Relaxed structures from a DFT study of these cases:
- solid Ba(C13H25N2)2 (C13H25N2 has SMILES CC(=CC(C)=NC(C)(C)C)[N-]C(C)(C)C); molecular crystal, 4 formula units per primitive cell
- gaseous Ba(C13H25N2)2 (C13H25N2 has SMILES CC(=CC(C)=NC(C)(C)C)[N-]C(C)(C)C); 4 formula units per primitive cell

They can include metastable forms, forms that only their symmetry keeps from distorting, and reference structures, such as a clean host or a free molecule. Many lattices were held, and may come from another functional.

The crystal (Ba(C13H25N2)2), relaxed in rev-vdW-DF2 with the lattice free:
{"group": "P2_1/c", "cell": {"a": 10.312, "b": 11.713, "c": 23.579, "beta": 91.13}, "sites": [["Ba", "4e", 0.3205, 0.6652, 0.8595], ["C", "4e", 0.0072, 0.6923, 0.9807], ["C", "4e", 0.0089, 0.5932, 0.699], ["C", "4e", 0.0528, 0.2467, 0.2345], ["C", "4e", 0.0553, 0.5326, 0.8276], ["C", "4e", 0.0562, 0.6712, 0.7477], ["C", "4e", 0.0767, 0.5638, 0.4319], ["C", "4e", 0.0918, 0.0314, 0.6663], ["C", "4e", 0.1217, 0.0492, 0.3629], ["C", "4e", 0.1513, 0.7154, 0.9952], ["C", "4e", 0.166, 0.7143, 0.5501], ["C", "4e", 0.1674, 0.7449, 0.7251], ["C", "4e", 0.2018, 0.6315, 0.4252], ["C", "4e", 0.217, 0.5986, 0.0052], ["C", "4e", 0.2464, 0.1022, 0.3582], ["C", "4e", 0.2571, 0.2173, 0.3882], ["C", "4e", 0.2774, 0.1958, 0.1215], ["C", "4e", 0.2943, 0.5782, 0.389], ["C", "4e", 0.3348, 0.1069, 0.0274], ["C", "4e", 0.3679, 0.1847, 0.5449], ["C", "4e", 0.3738, 0.1961, 0.0726], ["C", "4e", 0.4334, 0.5887, 0.3917], ["C", "4e", 0.4431, 0.2003, 0.2697], ["C", "4e", 0.4534, 0.6544, 0.1341], ["C", "4e", 0.4545, 0.5118, 0.2121], ["C", "4e", 0.4657, 0.1078, 0.3153], ["C", "4e", 0.4961, 0.5212, 0.6235], ["H", "4e", 0.0013, 0.0992, 0.0956], ["H", "4e", 0.0019, 0.1503, 0.5611], ["H", "4e", 0.0245, 0.2014, 0.195], ["H", "4e", 0.0261, 0.145, 0.8373], ["H", "4e", 0.0345, 0.1342, 0.4876], ["H", "4e", 0.0423, 0.5666, 0.4756], ["H", "4e", 0.0514, 0.2294, 0.0201], ["H", "4e", 0.0577, 0.0939, 0.3919], ["H", "4e", 0.0701, 0.1821, 0.2678], ["H", "4e", 0.0708, 0.0368, 0.7882], ["H", "4e", 0.0893, 0.5388, 0.6847], ["H", "4e", 0.0903, 0.0261, 0.92], ["H", "4e", 0.1204, 0.6295, 0.5466], ["H", "4e", 0.1209, 0.7407, 0.0858], ["H", "4e", 0.1223, 0.5373, 0.1377], ["H", "4e", 0.1264, 0.1128, 0.649], ["H", "4e", 0.1358, 0.7058, 0.1876], ["H", "4e", 0.1419, 0.0185, 0.7074], ["H", "4e", 0.1452, 0.2094, 0.7276], ["H", "4e", 0.164, 0.2419, 0.4065], ["H", "4e", 0.1758, 0.554, 0.0419], ["H", "4e", 0.1798, 0.2194, 0.1056], ["H", "4e", 0.2007, 0.6929, 0.2577], ["H", "4e", 0.2023, 0.5428, 0.9678], ["H", "4e", 0.2428, 0.1314, 0.006], ["H", "4e", 0.2496, 0.69, 0.7134], ["H", "4e", 0.2593, 0.0003, 0.8688], ["H", "4e", 0.2694, 0.1122, 0.1425], ["H", "4e", 0.2697, 0.7019, 0.5606], ["H", "4e", 0.2707, 0.1657, 0.5271], ["H", "4e", 0.2852, 0.2145, 0.8588], ["H", "4e", 0.307, 0.2411, 0.654], ["H", "4e", 0.3214, 0.0212, 0.0453], ["H", "4e", 0.3219, 0.6103, 0.0131], ["H", "4e", 0.3305, 0.2153, 0.4227], ["H", "4e", 0.3525, 0.6689, 0.1468], ["H", "4e", 0.3655, 0.5454, 0.2312], ["H", "4e", 0.3816, 0.2295, 0.7848], ["H", "4e", 0.3914, 0.1178, 0.5765], ["H", "4e", 0.3952, 0.1623, 0.2321], ["H", "4e", 0.3987, 0.5071, 0.6401], ["H", "4e", 0.4099, 0.1015, 0.9949], ["H", "4e", 0.4234, 0.0524, 0.6802], ["H", "4e", 0.4394, 0.179, 0.5108], ["H", "4e", 0.4466, 0.0683, 0.8444], ["H", "4e", 0.4518, 0.5918, 0.0991], ["H", "4e", 0.4632, 0.7374, 0.2428], ["H", "4e", 0.4864, 0.5771, 0.586], ["H", "4e", 0.4872, 0.5308, 0.7544], ["H", "4e", 0.4906, 0.7355, 0.1178], ["N", "4e", 0.1166, 0.6031, 0.7936], ["N", "4e", 0.2238, 0.7324, 0.4487], ["N", "4e", 0.3427, 0.0537, 0.3307], ["N", "4e", 0.4904, 0.6843, 0.4077]]}

A free molecule (1 Ba, 26 C, 50 H and 4 N atoms), relaxed in rev-vdW-DF2:
81
pbc="F F F"
H 0.763 -2.27 2.694
H 2.272 -2.038 3.626
H 1.993 -3.556 2.754
H 4.489 -1.63 0.58
H 4.369 -3.015 1.707
H 4.426 -1.351 2.337
H 0.948 -2.847 0.204
H 2.408 -3.842 0.385
H 2.449 -2.418 -0.695
H 0.367 2.386 -3.183
H 1.607 3.07 -4.265
H 1.24 3.864 -2.715
H 3.82 3.693 -2.258
H 4.15 2.676 -3.673
H 4.536 2.074 -2.038
H 3.218 -0.001 -2.841
H 2.769 0.835 -4.362
H 1.503 0.168 -3.305
H -0.929 -2.835 -3.296
H -2.249 -2.657 -4.479
H -2.44 -3.762 -3.106
H -2.545 0.564 -2.768
H -2.626 -0.273 -4.346
H -1.098 -0.259 -3.443
H -4.5 -2.577 -2.053
H -4.553 -1.687 -3.594
H -4.542 -0.799 -2.041
H -0.934 2.783 0.709
H -2.376 3.724 1.145
H -2.499 2.479 -0.131
H -4.233 2.691 2.465
H -4.249 0.951 2.841
H -4.438 1.489 1.155
H -2 1.455 4.057
H -1.783 3.09 3.406
H -0.564 1.837 3.061
H 1.575 0.062 3.824
H 3.32 -0.045 3.535
H 2.547 1.547 3.669
H 3.538 4.021 0.021
H 1.964 4.356 0.758
H 2.134 4.372 -1.013
H -3.329 -4.001 -1.053
H -2.443 -4.391 0.433
H -1.582 -4.292 -1.123
H -1.302 -0.653 3.886
H -2.307 -2.092 3.583
H -3.061 -0.494 3.746
H 1.915 2.633 2.004
H -1.792 -2.915 1.743
N 2.082 -0.552 1.039
N 2.022 1.622 -1.168
N -2.079 -1.453 -1.236
N -2.005 0.376 1.27
C 1.848 -2.464 2.708
C 4.039 -1.98 1.522
C 2.052 -2.808 0.257
C 1.349 2.888 -3.208
C 3.809 2.659 -2.625
C 2.485 0.673 -3.31
C -2.025 -2.793 -3.409
C -2.197 -0.316 -3.333
C -4.142 -1.677 -2.572
C -2.031 2.725 0.836
C -3.92 1.698 2.104
C -1.645 2.018 3.185
C 2.416 0.528 3.285
C 2.453 3.864 -0.096
C -2.383 -3.843 -0.515
C -2.187 -1.027 3.347
C 2.504 -1.908 1.426
C 2.418 2.004 -2.533
C -2.604 -1.611 -2.6
C -2.397 1.655 1.887
C 1.95 1.853 1.241
C -1.873 -2.035 1.103
C 2.156 0.541 1.78
C 2.126 2.373 -0.087
C -2.117 -2.358 -0.272
C -2.032 -0.815 1.843
Ba -0.019 0.043 -0.421

A free molecule (1 Ba, 26 C, 50 H and 4 N atoms), relaxed in rev-vdW-DF2:
81
pbc="F F F"
H 0.51 -2.474 2.579
H -0.152 -4.12 2.352
H -0.673 -3.139 3.734
H -2.5 -4.368 1.258
H -3.585 -2.958 1.253
H -3.092 -3.706 2.802
H -1.139 -0.517 2.742
H -2.39 -1.438 3.601
H -2.784 -0.684 2.029
H -3.698 -0.635 -4.385
H -4.943 0.39 -3.646
H -4.445 -1.121 -2.841
H -4.212 0.437 -0.788
H -4.545 1.877 -1.802
H -3.053 1.793 -0.838
H -1.836 1.217 -4.34
H -1.665 2.205 -2.87
H -3.147 2.317 -3.853
H -1.589 3.324 2.482
H -1.189 5.049 2.283
H -0.408 4.107 3.565
H -1.146 3.429 -0.066
H 0.53 3.701 -0.653
H -0.445 5.058 -0.017
H 1.317 5.653 1.66
H 2.343 4.354 0.979
H 2.03 4.421 2.729
H 1.578 -0.158 -2.562
H 3.13 0.296 -3.295
H 2.303 1.454 -2.214
H 5.224 0.37 -1.93
H 5.19 0.148 -0.164
H 4.452 1.598 -0.883
H 4.161 -2.176 -0.727
H 3.861 -1.85 -2.443
H 2.493 -2.234 -1.368
H 0.891 -4.017 0.391
H -0.698 -4.792 0.277
H 0.277 -4.564 -1.189
H -2.131 -2.348 -4.309
H -0.386 -2.053 -4.349
H -1.517 -0.717 -4.665
H 1.462 2.986 4.144
H 1.544 1.283 4.632
H -0.027 2.032 4.257
H 3.176 -2.353 1.264
H 3.586 -1.457 2.748
H 4.534 -1.215 1.267
H 0.036 -2.926 -2.456
H 1.997 -0.226 3.279
N -1.197 -2.014 0.503
N -2.009 -0.34 -1.98
N 0.734 2.281 1.486
N 2.396 0.127 -0.01
C -0.395 -3.098 2.668
C -2.751 -3.438 1.789
C -1.996 -1.201 2.6
C -4.082 -0.262 -3.427
C -3.757 1.195 -1.444
C -2.38 1.621 -3.475
C -0.769 4.061 2.531
C -0.21 3.99 0.111
C 1.581 4.586 1.739
C 2.523 0.387 -2.381
C 4.614 0.519 -1.024
C 3.459 -1.706 -1.426
C -0.011 -4.104 -0.236
C -1.35 -1.613 -4.056
C 1.034 1.989 3.966
C 3.519 -1.382 1.655
C -1.551 -2.476 1.854
C -3.025 0.513 -2.617
C 0.342 3.698 1.522
C 3.259 -0.199 -1.157
C -0.558 -2.271 -1.814
C 1.828 0.297 2.337
C -0.648 -2.735 -0.461
C -1.351 -1.33 -2.555
C 1.183 1.567 2.505
C 2.564 -0.266 1.241
Ba -0.222 0.35 -0.096
